Relaxed structures from a DFT study of Ti on Si's site at the Si core of the basal 30° Shockley partial in SiC (P63mc)

They can include metastable forms and reference structures, such as a clean host or a free molecule. Learned potentials proposed many of the starting structures, and made any amorphous part.

The defect in the dipole's cell (C448Si447Ti, charge +1, net moment 1 μB), relaxed in r2SCAN:
896
Lattice="19.1785 -20.1684 -0.681 18.2296 20.1684 0.7312 0 0 12.3107" pbc="T T T"
C 20.698 -0.315 0.027
Si 11.867 0.264 0.049
Si 17.141 0.311 0.04
Si 20.81 -2.204 0.145
C 15.393 -0.331 0.093
C 17.273 -17.958 0.183
Si 20.837 -17.333 0.189
C 20.888 -15.442 0.244
C 20.895 -5.356 0.248
Si 19.101 -4.732 0.234
C 19.048 -2.836 0.166
C 24.427 -2.811 0.201
Si 15.488 -2.22 0.198
Si 26.207 -2.149 0.238
C 15.555 -15.434 0.278
Si 19.116 -14.809 0.254
C 19.142 -12.914 0.287
C 24.502 -12.927 0.312
Si 15.587 -12.287 0.321
Si 20.926 -12.291 0.289
C 15.593 -10.404 0.324
C 20.932 -10.399 0.302
Si 17.37 -9.772 0.302
Si 22.714 -9.765 0.324
C 17.361 -7.88 0.286
C 22.705 -7.863 0.32
Si 15.582 -7.261 0.3
Si 20.917 -7.247 0.287
C 15.561 -5.376 0.275
Si 13.78 -4.756 0.314
Si 24.468 -4.706 0.286
C 13.74 -2.863 0.278
Si 10.249 -2.319 0.338
C 13.807 -12.903 0.361
C 10.257 -10.39 0.428
C 26.288 -10.405 0.384
Si 12.037 -9.773 0.375
Si 28.071 -9.772 0.45
C 12.033 -7.893 0.357
Si 10.253 -7.285 0.418
Si 26.284 -7.218 0.393
C 10.249 -5.414 0.422
C 26.279 -5.303 0.362
C 28.066 -7.858 0.475
Si 8.478 -4.785 0.496
Si 29.896 -4.711 0.541
C 8.486 -2.907 0.535
C 31.673 -5.353 0.591
C 29.94 -2.814 0.601
Si 4.998 -2.222 0.648
Si 8.666 0.247 0.591
C 3.22 -2.845 0.662
Si 31.753 -2.19 0.68
C 5.074 -0.328 0.746
C 31.871 -0.292 0.824
Si 3.326 0.312 0.773
Si 35.426 0.32 0.829
Si 30.124 0.359 0.855
C 3.426 2.202 0.869
Si 7.05 2.786 0.936
C 8.847 2.114 0.989
C 30.212 2.246 1.009
Si 33.747 2.847 0.95
C 7.09 4.684 0.994
Si 5.304 5.337 0.962
Si 7.112 7.858 1.04
Si 28.496 2.959 1.133
Si 10.697 5.295 1.122
Si 32.024 5.378 1.063
C 10.69 7.211 1.123
C 28.493 4.819 1.168
Si 26.713 5.422 1.247
C 26.709 7.296 1.235
Si 12.472 7.851 1.206
Si 28.489 7.908 1.174
C 12.464 9.753 1.215
Si 24.926 10.401 1.229
C 24.928 12.28 1.224
Si 12.473 12.919 1.245
C 24.981 2.262 1.333
C 12.497 4.683 1.26
C 23.177 4.757 1.331
Si 16.075 5.35 1.331
Si 21.398 5.377 1.35
C 16.052 7.246 1.285
C 21.382 7.266 1.314
Si 17.826 7.877 1.307
Si 23.151 7.9 1.289
C 17.818 9.765 1.293
C 23.149 9.777 1.268
Si 14.249 10.388 1.261
Si 19.596 10.4 1.293
C 14.253 12.289 1.279
C 19.603 12.292 1.299
Si 17.828 12.914 1.306
Si 23.158 12.909 1.27
C 17.852 14.804 1.335
C 23.174 14.791 1.3
Si 16.082 15.437 1.333
Si 21.41 15.431 1.334
C 14.34 2.189 1.427
C 19.703 2.215 1.44
Si 12.523 2.785 1.357
Si 17.913 2.838 1.435
Si 23.207 2.874 1.387
C 17.864 4.726 1.364
C 16.133 17.333 1.392
Si 17.924 17.963 1.411
Si 25.045 0.371 1.48
C 18.005 19.858 1.489
C 18.054 -0.323 1.584
C 23.325 -0.297 1.562
Si 14.45 0.298 1.605
Si 19.797 0.32 1.551
C 19.933 -17.959 1.713
Si 18.171 -17.328 1.73
C 16.391 -2.847 1.737
C 21.725 -2.825 1.706
Si 18.145 -2.212 1.693
Si 23.492 -2.186 1.705
C 12.662 -0.352 1.697
C 18.217 -15.439 1.787
Si 16.451 -14.804 1.817
Si 21.794 -14.816 1.793
C 21.819 -12.916 1.826
Si 18.254 -12.29 1.831
Si 23.607 -12.296 1.849
C 18.26 -10.402 1.839
Si 20.039 -9.769 1.839
C 14.694 -7.881 1.848
C 20.03 -7.873 1.827
Si 18.247 -7.254 1.819
C 18.224 -5.366 1.785
C 23.579 -5.339 1.827
Si 16.439 -4.74 1.796
Si 21.778 -4.722 1.782
C 27.194 -2.736 1.834
Si 12.827 -2.235 1.81
C 16.472 -12.912 1.85
Si 12.926 -12.273 1.911
C 12.928 -10.398 1.905
C 23.61 -10.397 1.869
Si 14.703 -9.771 1.866
Si 25.393 -9.764 1.914
C 25.387 -7.85 1.921
Si 12.913 -7.266 1.884
Si 23.596 -7.236 1.865
C 12.893 -5.38 1.869
Si 11.113 -4.758 1.945
Si 27.186 -4.669 1.91
Si 9.364 -9.773 1.975
C 9.362 -7.899 1.962
Si 7.589 -7.276 2.022
Si 28.965 -7.231 2.032
C 7.597 -5.401 2.045
C 28.972 -5.323 2.048
C 11.066 -2.833 1.952
Si 5.838 -4.75 2.104
Si 7.665 -2.259 2.116
Si 29.031 -2.172 2.121
Si 32.582 -4.724 2.152
C 5.876 -2.857 2.161
C 32.631 -2.825 2.215
Si 2.349 -2.209 2.211
C 7.827 -0.368 2.195
Si 34.433 -2.202 2.257
C 2.421 -0.314 2.289
Si 0.67 0.318 2.309
Si 6.026 0.286 2.275
C 29.202 -0.282 2.373
C 34.519 -0.306 2.354
Si 32.762 0.332 2.38
Si 27.582 0.542 2.431
C 6.126 2.174 2.442
Si 4.345 2.819 2.426
C 32.848 2.22 2.483
Si 31.102 2.866 2.549
C 4.395 4.713 2.484
Si 9.78 2.726 2.62
C 9.791 4.645 2.625
C 31.128 4.751 2.607
Si 8.001 5.308 2.558
C 8.008 7.221 2.584
C 27.599 2.348 2.683
Si 29.374 5.421 2.692
C 29.377 7.295 2.704
Si 9.792 7.847 2.652
C 9.787 9.754 2.679
Si 11.569 10.389 2.744
Si 25.832 2.928 2.835
C 25.825 4.793 2.805
Si 13.394 5.328 2.801
C 13.375 7.23 2.761
C 24.042 7.283 2.825
Si 15.153 7.865 2.812
Si 20.491 7.886 2.85
Si 25.817 7.906 2.78
C 15.144 9.759 2.806
C 20.485 9.771 2.831
C 25.815 9.777 2.76
Si 16.925 10.394 2.829
Si 22.261 10.404 2.811
C 11.569 12.299 2.769
C 16.931 12.291 2.841
C 22.267 12.29 2.811
Si 15.153 12.914 2.827
Si 20.495 12.915 2.838
C 11.606 2.135 2.898
C 22.349 2.231 2.947
C 15.19 4.713 2.871
C 20.525 4.737 2.901
Si 18.741 5.362 2.896
Si 24.049 5.402 2.852
C 18.72 7.255 2.853
C 15.177 14.807 2.856
C 20.516 14.801 2.868
Si 18.75 15.435 2.884
C 18.795 17.329 2.939
C 26.04 -0.256 3.032
C 17.036 2.205 2.984
Si 15.237 2.824 2.955
Si 20.568 2.85 2.965
C 15.402 -0.335 3.138
C 20.69 -0.313 3.111
Si 17.146 0.31 3.098
Si 22.428 0.337 3.073
C 19.047 -2.835 3.247
Si 20.808 -2.202 3.225
C 17.272 -17.956 3.258
Si 20.839 -17.333 3.264
C 20.889 -15.442 3.321
Si 19.117 -14.808 3.331
C 15.562 -5.377 3.349
C 20.894 -5.355 3.327
Si 19.101 -4.731 3.313
C 13.741 -2.868 3.336
C 24.441 -2.792 3.276
Si 15.489 -2.223 3.263
Si 26.227 -2.14 3.303
Si 11.791 0.254 3.298
C 15.555 -15.433 3.354
C 13.808 -12.903 3.438
C 19.142 -12.913 3.365
C 24.5 -12.924 3.39
Si 15.588 -12.286 3.397
Si 20.927 -12.291 3.366
C 15.593 -10.403 3.398
C 20.932 -10.399 3.38
Si 17.37 -9.772 3.379
Si 22.713 -9.766 3.402
C 12.033 -7.893 3.434
C 17.362 -7.88 3.362
C 22.704 -7.864 3.399
Si 15.582 -7.261 3.377
Si 20.916 -7.247 3.365
C 26.279 -5.305 3.441
Si 13.781 -4.758 3.386
Si 24.474 -4.698 3.363
C 10.256 -10.39 3.505
C 26.287 -10.405 3.462
Si 12.037 -9.773 3.451
Si 28.07 -9.772 3.528
Si 10.252 -7.286 3.486
Si 26.283 -7.219 3.471
C 10.247 -5.416 3.493
C 28.066 -7.858 3.553
Si 8.476 -4.791 3.585
Si 29.89 -4.701 3.617
C 8.474 -2.918 3.646
Si 10.228 -2.317 3.599
C 31.669 -5.348 3.667
C 3.221 -2.845 3.733
C 29.925 -2.793 3.674
Si 5 -2.222 3.717
Si 31.744 -2.189 3.756
C 5.084 -0.327 3.789
Si 3.331 0.311 3.829
Si 8.593 0.262 3.841
C 31.837 -0.292 3.901
Si 35.425 0.322 3.902
C 3.429 2.201 3.943
Si 30.085 0.363 3.967
Si 7.036 2.802 4.021
Si 33.745 2.848 4.025
Si 5.3 5.342 4.04
C 8.812 2.138 4.085
C 30.198 2.243 4.087
C 7.082 4.694 4.074
Si 32.024 5.378 4.139
Si 7.111 7.858 4.117
C 10.218 -0.507 4.161
Si 28.473 2.927 4.22
C 28.481 4.796 4.238
Si 10.699 5.296 4.197
C 10.69 7.211 4.2
Si 28.487 7.909 4.25
C 12.503 4.688 4.331
Si 26.71 5.419 4.323
C 26.709 7.294 4.313
Si 12.472 7.851 4.283
C 12.464 9.752 4.293
C 23.149 9.777 4.345
Si 14.248 10.389 4.338
Si 24.926 10.401 4.306
C 24.929 12.281 4.3
Si 12.471 12.921 4.322
Si 23.158 12.909 4.345
C 24.992 2.262 4.405
Si 12.536 2.795 4.428
C 17.863 4.725 4.442
C 23.18 4.755 4.408
Si 16.074 5.348 4.409
Si 21.4 5.376 4.427
C 16.051 7.245 4.363
C 21.383 7.265 4.391
Si 17.826 7.876 4.385
Si 23.152 7.899 4.366
C 17.817 9.765 4.371
Si 19.596 10.399 4.371
C 14.252 12.291 4.357
C 19.603 12.292 4.377
Si 17.827 12.914 4.384
C 17.852 14.804 4.413
C 23.174 14.792 4.372
Si 16.082 15.437 4.41
Si 21.41 15.431 4.41
Si 25.091 0.374 4.534
C 14.356 2.191 4.499
C 19.701 2.215 4.52
Si 17.911 2.836 4.514
Si 23.215 2.871 4.461
C 16.133 17.333 4.467
Si 17.924 17.963 4.487
C 23.355 -0.291 4.611
Si 19.791 0.32 4.63
C 18.004 19.858 4.566
C 18.039 -0.321 4.667
Si 14.535 0.297 4.668
C 19.936 -17.96 4.789
Si 18.173 -17.329 4.806
C 16.381 -2.843 4.816
C 21.73 -2.822 4.781
Si 18.14 -2.21 4.772
Si 23.498 -2.18 4.777
C 12.846 -0.367 4.754
C 18.218 -15.439 4.863
Si 16.451 -14.803 4.893
Si 21.791 -14.812 4.871
C 16.472 -12.911 4.928
C 21.818 -12.914 4.904
Si 18.254 -12.289 4.909
Si 23.606 -12.296 4.928
C 18.26 -10.401 4.917
C 23.61 -10.397 4.948
Si 14.708 -9.777 4.943
Si 20.038 -9.769 4.916
C 14.705 -7.894 4.925
C 20.029 -7.872 4.905
Si 18.245 -7.254 4.897
Si 23.596 -7.235 4.941
C 12.927 -5.419 4.946
C 18.221 -5.365 4.863
C 23.58 -5.337 4.901
Si 16.434 -4.738 4.875
Si 21.78 -4.72 4.859
C 27.192 -2.734 4.909
Si 12.872 -2.261 4.884
Si 12.926 -12.273 4.987
C 12.928 -10.397 4.982
Si 25.393 -9.763 4.992
C 9.364 -7.891 5.041
C 25.387 -7.849 5
Si 12.93 -7.286 4.961
Si 11.153 -4.838 5.019
Si 27.186 -4.666 4.987
C 11.166 -3.009 5.021
Si 9.365 -9.769 5.053
Si 7.588 -7.277 5.101
Si 28.965 -7.229 5.108
C 7.589 -5.406 5.125
C 28.972 -5.321 5.124
Si 5.828 -4.756 5.182
Si 32.583 -4.725 5.227
C 5.843 -2.87 5.241
Si 7.601 -2.251 5.198
Si 29.019 -2.154 5.211
C 32.634 -2.827 5.286
Si 2.356 -2.209 5.288
Si 34.435 -2.202 5.33
C 7.614 -0.358 5.295
C 2.44 -0.314 5.364
C 34.522 -0.306 5.421
Si 0.679 0.317 5.384
Si 5.929 0.303 5.366
Si 32.771 0.332 5.445
C 29.153 -0.261 5.485
C 6.101 2.188 5.523
Si 4.335 2.831 5.506
C 32.847 2.221 5.555
Si 31.1 2.867 5.622
C 4.389 4.72 5.562
Si 8.003 5.309 5.635
Si 9.799 2.739 5.687
C 9.797 4.652 5.702
C 31.127 4.752 5.681
C 8.008 7.221 5.662
Si 9.793 7.846 5.73
C 27.588 2.369 5.776
Si 29.373 5.42 5.757
C 13.374 7.228 5.839
C 29.377 7.294 5.775
C 9.787 9.754 5.756
C 25.816 9.779 5.837
Si 11.569 10.39 5.822
C 11.569 12.3 5.846
C 10.243 -0.516 5.9
Si 25.835 2.935 5.909
C 25.821 4.798 5.884
Si 13.392 5.325 5.882
Si 24.048 5.404 5.93
C 18.721 7.255 5.93
C 24.042 7.284 5.903
Si 15.153 7.865 5.89
Si 20.492 7.886 5.927
Si 25.817 7.907 5.857
C 15.143 9.758 5.884
C 20.486 9.77 5.909
Si 16.925 10.393 5.907
Si 22.262 10.404 5.889
C 16.931 12.29 5.918
C 22.268 12.292 5.889
Si 15.153 12.914 5.905
Si 20.496 12.915 5.916
C 15.178 14.807 5.933
C 20.518 14.802 5.945
C 11.637 2.154 5.958
C 22.36 2.23 6.024
Si 15.233 2.823 6.036
Si 20.574 2.848 6.041
C 15.189 4.712 5.952
C 20.528 4.735 5.978
Si 18.744 5.361 5.973
Si 18.751 15.436 5.961
C 18.799 17.33 6.016
C 25.946 -0.286 6.079
Si 22.456 0.337 6.137
Si 27.589 0.551 6.122
C 17.034 2.206 6.065
C 15.393 -0.331 6.249
C 20.71 -0.312 6.184
Si 11.867 0.264 6.205
Si 17.141 0.311 6.196
C 17.273 -17.957 6.333
Si 20.837 -17.333 6.344
C 19.051 -2.834 6.322
Si 20.814 -2.202 6.3
C 15.555 -15.433 6.43
C 20.888 -15.442 6.399
Si 19.116 -14.809 6.409
C 19.142 -12.913 6.442
Si 20.927 -12.29 6.444
C 17.361 -7.879 6.442
Si 20.917 -7.246 6.443
C 15.561 -5.376 6.43
C 20.896 -5.354 6.404
Si 19.103 -4.73 6.39
Si 24.47 -4.701 6.441
C 13.741 -2.863 6.434
C 24.43 -2.801 6.354
Si 15.489 -2.22 6.353
Si 26.205 -2.146 6.368
C 13.807 -12.902 6.515
C 24.502 -12.927 6.468
Si 15.587 -12.286 6.476
C 15.593 -10.403 6.479
C 20.932 -10.398 6.458
C 26.288 -10.404 6.54
Si 12.037 -9.773 6.53
Si 17.37 -9.772 6.457
Si 22.714 -9.765 6.48
C 12.033 -7.892 6.512
C 22.705 -7.862 6.476
Si 15.582 -7.261 6.455
Si 26.284 -7.216 6.549
C 26.279 -5.3 6.519
Si 13.78 -4.756 6.469
Si 10.249 -2.319 6.493
C 10.257 -10.39 6.582
Si 28.071 -9.771 6.605
C 28.066 -7.857 6.63
Si 10.253 -7.285 6.573
C 10.249 -5.414 6.577
C 31.673 -5.351 6.744
Si 8.478 -4.785 6.651
Si 29.896 -4.704 6.69
C 8.486 -2.907 6.69
C 29.94 -2.802 6.743
Si 8.666 0.247 6.747
C 3.22 -2.845 6.817
Si 4.998 -2.222 6.803
Si 31.758 -2.195 6.829
C 5.074 -0.328 6.901
Si 3.326 0.312 6.928
C 31.887 -0.298 6.968
Si 30.158 0.347 7.033
Si 35.429 0.322 6.974
C 3.426 2.202 7.024
C 8.847 2.114 7.144
Si 7.05 2.786 7.092
Si 33.747 2.849 7.099
C 7.09 4.684 7.15
Si 5.304 5.337 7.117
C 30.207 2.243 7.164
Si 32.023 5.379 7.214
Si 7.112 7.858 7.195
Si 28.491 2.976 7.289
C 28.491 4.826 7.317
Si 10.697 5.295 7.277
C 10.69 7.211 7.279
Si 28.488 7.908 7.326
C 12.497 4.683 7.415
Si 26.711 5.424 7.401
C 16.052 7.245 7.44
C 26.709 7.297 7.391
Si 12.472 7.851 7.361
Si 23.153 7.899 7.444
C 12.464 9.753 7.37
C 17.818 9.765 7.448
C 23.149 9.776 7.423
Si 14.248 10.388 7.416
Si 19.596 10.399 7.449
Si 24.926 10.4 7.384
C 14.253 12.29 7.434
C 24.928 12.28 7.379
Si 12.473 12.92 7.399
Si 23.158 12.909 7.425
C 25.002 2.256 7.487
Si 12.522 2.785 7.512
Si 23.219 2.869 7.542
C 17.865 4.726 7.519
C 23.183 4.753 7.487
Si 16.075 5.349 7.486
Si 21.401 5.374 7.505
C 21.384 7.264 7.469
Si 17.827 7.876 7.462
C 19.603 12.292 7.454
Si 17.828 12.914 7.461
C 17.853 14.804 7.49
C 23.174 14.791 7.455
Si 16.083 15.437 7.486
Si 21.41 15.431 7.49
C 16.133 17.333 7.542
Si 25.08 0.368 7.623
C 14.339 2.189 7.582
C 19.705 2.215 7.595
Si 17.914 2.837 7.59
Si 17.925 17.963 7.563
C 18.006 19.858 7.638
C 18.057 -0.322 7.739
C 23.357 -0.297 7.715
Si 19.801 0.321 7.703
Si 18.147 -2.211 7.848
Si 14.449 0.298 7.761
C 19.932 -17.96 7.868
Si 18.17 -17.329 7.884
C 18.217 -15.44 7.941
Si 21.794 -14.816 7.948
C 18.224 -5.365 7.94
Si 21.78 -4.721 7.938
C 16.392 -2.847 7.892
C 21.731 -2.822 7.862
Si 23.501 -2.187 7.86
C 12.662 -0.352 7.853
Si 16.45 -14.804 7.971
C 16.472 -12.913 8.005
C 21.819 -12.916 7.981
Si 18.253 -12.29 7.986
Si 23.607 -12.295 8.004
C 18.26 -10.402 7.994
C 23.61 -10.397 8.024
Si 14.704 -9.77 8.021
Si 20.039 -9.769 7.994
C 14.694 -7.88 8.003
C 20.03 -7.873 7.982
Si 12.913 -7.266 8.039
Si 18.246 -7.254 7.974
Si 23.596 -7.234 8.02
C 12.893 -5.38 8.024
C 23.581 -5.335 7.982
Si 16.439 -4.74 7.951
C 27.207 -2.716 7.984
Si 12.826 -2.235 7.965
Si 12.928 -12.27 8.065
C 12.929 -10.396 8.06
Si 9.364 -9.773 8.13
Si 25.394 -9.763 8.07
C 9.362 -7.899 8.118
C 25.388 -7.848 8.078
Si 11.113 -4.758 8.1
Si 27.192 -4.66 8.063
C 11.066 -2.833 8.107
Si 7.589 -7.276 8.178
Si 28.966 -7.229 8.185
C 7.597 -5.401 8.2
C 28.975 -5.321 8.199
Si 5.838 -4.75 8.259
Si 32.585 -4.727 8.306
C 5.875 -2.857 8.317
Si 7.664 -2.26 8.272
Si 29.061 -2.169 8.285
C 32.639 -2.829 8.365
Si 2.349 -2.209 8.366
Si 34.44 -2.203 8.408
C 7.826 -0.368 8.35
C 2.42 -0.314 8.443
Si 6.026 0.286 8.43
C 34.539 -0.307 8.5
Si 0.669 0.318 8.463
Si 32.792 0.332 8.525
Si 27.662 0.551 8.48
C 29.299 -0.296 8.58
C 6.125 2.174 8.598
C 32.856 2.221 8.632
Si 4.345 2.819 8.581
C 4.395 4.712 8.64
Si 31.11 2.868 8.701
Si 8.001 5.308 8.713
C 8.008 7.221 8.739
Si 9.78 2.726 8.775
C 9.791 4.645 8.78
C 31.13 4.754 8.759
Si 29.381 5.432 8.84
Si 9.792 7.847 8.807
C 9.787 9.754 8.834
C 27.628 2.369 8.87
C 13.375 7.23 8.916
C 29.379 7.301 8.856
Si 25.817 7.906 8.936
C 25.815 9.777 8.915
Si 11.569 10.39 8.899
C 11.569 12.299 8.924
Si 25.852 2.924 8.992
C 15.19 4.713 9.026
C 25.83 4.79 8.963
Si 13.394 5.328 8.956
Si 24.053 5.4 9.008
C 18.721 7.255 9.008
C 24.044 7.281 8.981
Si 15.153 7.865 8.967
Si 20.492 7.886 9.005
C 15.144 9.758 8.961
C 20.486 9.77 8.986
Si 16.925 10.393 8.984
Si 22.261 10.403 8.966
C 16.932 12.29 8.996
C 22.267 12.29 8.967
Si 15.154 12.913 8.982
Si 20.495 12.915 8.994
C 15.18 14.806 9.011
C 20.516 14.801 9.023
Si 18.749 15.435 9.039
C 11.606 2.135 9.054
C 17.036 2.205 9.138
C 22.356 2.229 9.102
Si 15.236 2.824 9.11
Si 20.571 2.849 9.119
C 20.527 4.736 9.056
Si 18.742 5.362 9.051
C 18.795 17.329 9.094
C 26.101 -0.238 9.24
Si 22.432 0.336 9.217
C 15.402 -0.335 9.292
C 20.695 -0.314 9.262
Si 17.146 0.31 9.252
C 17.274 -17.958 9.414
Si 20.838 -17.334 9.42
C 19.048 -2.835 9.402
C 24.451 -2.786 9.433
Si 15.489 -2.223 9.418
Si 20.81 -2.203 9.379
C 15.555 -15.434 9.509
C 20.889 -15.443 9.477
Si 19.116 -14.809 9.486
C 19.141 -12.914 9.52
C 24.5 -12.924 9.545
Si 20.926 -12.291 9.522
C 20.932 -10.399 9.535
Si 17.37 -9.772 9.534
C 17.362 -7.88 9.518
Si 15.582 -7.261 9.533
Si 20.916 -7.248 9.52
C 15.562 -5.376 9.504
C 20.894 -5.355 9.482
Si 13.781 -4.758 9.541
Si 19.101 -4.731 9.468
Si 24.478 -4.696 9.518
C 13.741 -2.868 9.491
Si 26.244 -2.138 9.463
Si 11.79 0.254 9.453
C 13.807 -12.902 9.593
Si 15.588 -12.286 9.552
C 15.593 -10.403 9.554
C 26.288 -10.404 9.617
Si 12.038 -9.773 9.606
Si 22.713 -9.766 9.557
C 12.033 -7.893 9.589
C 22.705 -7.864 9.553
Si 10.252 -7.286 9.641
Si 26.286 -7.216 9.626
C 10.247 -5.417 9.648
C 26.284 -5.297 9.596
C 10.257 -10.389 9.661
Si 28.071 -9.771 9.682
C 28.067 -7.856 9.707
Si 8.476 -4.791 9.74
C 31.676 -5.355 9.823
Si 29.9 -4.713 9.77
C 8.473 -2.918 9.801
C 29.949 -2.819 9.825
Si 10.228 -2.317 9.754
C 3.22 -2.845 9.889
Si 5 -2.222 9.872
Si 31.766 -2.194 9.911
C 5.082 -0.327 9.945
C 31.916 -0.299 10.049
Si 3.33 0.311 9.985
Si 8.593 0.262 9.996
Si 30.185 0.34 10.107
Si 35.43 0.32 10.059
C 3.428 2.201 10.099
C 8.812 2.138 10.241
C 30.226 2.241 10.244
Si 7.036 2.802 10.176
Si 33.749 2.847 10.181
C 7.082 4.694 10.229
Si 5.3 5.342 10.195
C 10.218 -0.507 10.316
Si 32.024 5.379 10.294
Si 7.111 7.858 10.273
Si 28.513 2.972 10.37
C 28.496 4.826 10.394
Si 10.699 5.296 10.352
C 10.69 7.211 10.355
Si 12.473 7.851 10.438
Si 28.489 7.91 10.406
C 12.465 9.752 10.448
C 12.503 4.688 10.486
Si 26.712 5.422 10.481
C 16.051 7.244 10.518
C 21.384 7.265 10.546
C 26.71 7.296 10.468
Si 17.826 7.876 10.54
Si 23.152 7.899 10.521
C 17.817 9.765 10.526
C 23.149 9.777 10.5
Si 14.249 10.387 10.494
Si 19.596 10.399 10.526
Si 24.926 10.401 10.462
C 14.254 12.289 10.512
C 19.603 12.292 10.532
C 24.929 12.281 10.456
Si 12.475 12.918 10.477
Si 17.828 12.914 10.54
Si 23.158 12.91 10.501
C 23.174 14.792 10.528
C 24.996 2.259 10.566
Si 12.536 2.795 10.583
Si 23.211 2.873 10.62
C 17.863 4.724 10.597
C 23.181 4.755 10.564
Si 16.073 5.348 10.564
Si 21.4 5.376 10.582
C 17.853 14.804 10.569
Si 16.083 15.436 10.566
Si 21.41 15.431 10.565
C 16.133 17.333 10.623
Si 17.925 17.963 10.643
Si 25.029 0.372 10.699
C 14.356 2.191 10.654
C 19.701 2.214 10.672
Si 17.91 2.835 10.668
C 18.006 19.858 10.722
C 18.038 -0.321 10.82
C 23.331 -0.307 10.772
Si 14.535 0.297 10.823
Si 19.789 0.32 10.783
C 19.936 -17.961 10.946
C 21.729 -2.826 10.936
Si 18.139 -2.211 10.927
Si 23.498 -2.196 10.938
C 12.846 -0.367 10.909
Si 18.172 -17.33 10.963
C 18.217 -15.44 11.02
Si 16.45 -14.804 11.05
Si 21.791 -14.812 11.027
C 18.221 -5.365 11.018
Si 16.434 -4.739 11.03
Si 21.779 -4.723 11.014
C 16.381 -2.843 10.971
Si 12.872 -2.261 11.039
C 16.471 -12.912 11.083
C 21.818 -12.914 11.059
Si 12.927 -12.271 11.144
Si 18.253 -12.29 11.064
Si 23.606 -12.296 11.083
C 12.929 -10.396 11.138
C 18.259 -10.402 11.072
C 23.61 -10.397 11.103
Si 14.708 -9.776 11.099
Si 20.038 -9.769 11.071
Si 25.394 -9.763 11.147
C 14.705 -7.894 11.081
C 20.029 -7.873 11.06
Si 12.93 -7.286 11.117
Si 18.245 -7.254 11.052
Si 23.596 -7.235 11.095
C 12.927 -5.419 11.101
C 23.581 -5.337 11.054
Si 27.191 -4.664 11.145
C 27.205 -2.718 11.075
Si 9.366 -9.769 11.209
C 9.365 -7.891 11.196
C 25.388 -7.849 11.154
Si 11.153 -4.838 11.174
C 11.166 -3.009 11.177
Si 7.588 -7.277 11.257
Si 28.965 -7.231 11.264
C 7.589 -5.406 11.281
C 28.975 -5.323 11.279
Si 5.828 -4.756 11.338
Si 32.584 -4.727 11.385
C 5.843 -2.87 11.396
C 32.636 -2.828 11.449
Si 7.601 -2.252 11.353
Si 2.356 -2.209 11.444
Si 29.067 -2.176 11.36
Si 34.438 -2.203 11.49
C 7.614 -0.358 11.45
C 2.439 -0.314 11.52
Si 0.678 0.317 11.542
Si 5.929 0.303 11.521
Ti 27.52 0.511 11.503
C 29.314 -0.325 11.601
C 34.534 -0.308 11.587
Si 32.787 0.33 11.614
C 6.101 2.188 11.678
C 32.857 2.22 11.716
Si 4.334 2.831 11.661
C 4.388 4.72 11.718
Si 9.799 2.739 11.842
Si 31.113 2.869 11.783
C 31.131 4.754 11.839
Si 8.003 5.309 11.79
C 8.008 7.221 11.817
C 27.612 2.429 11.937
C 9.797 4.652 11.857
Si 29.379 5.427 11.924
C 29.379 7.298 11.935
Si 9.793 7.846 11.885
C 9.787 9.754 11.911
C 25.82 4.8 12.04
Si 13.392 5.325 12.037
C 13.374 7.228 11.995
Si 15.153 7.864 12.045
Si 25.817 7.907 12.013
C 15.143 9.757 12.039
C 25.816 9.779 11.993
Si 11.57 10.389 11.977
Si 22.261 10.404 12.044
C 11.57 12.299 12.002
C 22.268 12.292 12.044
C 10.243 -0.516 12.056
C 11.637 2.154 12.113
Si 25.837 2.934 12.081
C 15.189 4.712 12.107
C 20.526 4.736 12.133
Si 18.742 5.362 12.128
Si 24.047 5.406 12.087
C 18.721 7.255 12.086
C 24.042 7.286 12.059
Si 20.492 7.886 12.083
C 20.486 9.771 12.064
Si 16.925 10.393 12.062
C 16.932 12.29 12.074
Si 15.154 12.913 12.06
Si 20.496 12.915 12.071
C 15.179 14.806 12.09
C 20.518 14.802 12.101
Si 18.751 15.436 12.117
C 17.033 2.205 12.22
C 22.353 2.229 12.178
Si 15.233 2.823 12.191
Si 20.569 2.849 12.196
C 18.798 17.33 12.173
C 25.902 -0.298 12.314
Si 22.436 0.336 12.305
